Relaxed surfaces of GaMo3 (Pm-3n)

Miller indices refer to the conventional cell with roughly a = 4.9 Å. A slab's termination, or an adsorbate's site, needn't be the most stable one. Unless it was free, the lattice is the bulk crystal's, which may come from another functional.

A (100) slab with H added as an adsorbate (Ga8HMo24), relaxed in r2SCAN with the first 17 atoms held:
33
Lattice="6.9847 0 0 0 6.9847 0 0 0 24.4579" pbc="T T F"
Mo 1.746 1.746 6.242
Ga 3.576 3.576 7.118
Ga 6.901 6.901 7.118
Mo 4.321 0.945 7.431
Mo 6.156 2.548 7.431
Mo 0.945 4.321 7.431
Mo 2.548 6.156 7.431
Mo 5.239 5.239 8.38
Mo 1.746 1.746 8.511
Mo 6.139 0.885 9.73
Mo 4.338 2.607 9.73
Mo 2.607 4.338 9.73
Mo 0.885 6.139 9.73
Ga 6.978 3.499 9.798
Ga 3.499 6.978 9.798
Mo 5.239 5.239 10.882
Mo 1.746 1.746 11.076
Ga 0.011 0.01 12.163
Mo 4.376 0.851 12.223
Mo 6.093 2.649 12.218
Ga 3.485 3.484 12.173
Mo 0.852 4.375 12.223
Mo 2.65 6.092 12.218
Mo 5.246 5.246 13.444
Mo 1.741 1.739 13.582
Mo 6.049 0.826 14.537
Mo 4.454 2.634 14.545
Mo 2.636 4.452 14.545
Mo 0.828 6.047 14.537
Ga 3.416 0.083 14.821
Ga 0.085 3.414 14.821
Mo 5.196 5.193 15.717
H 3.802 3.8 16.047
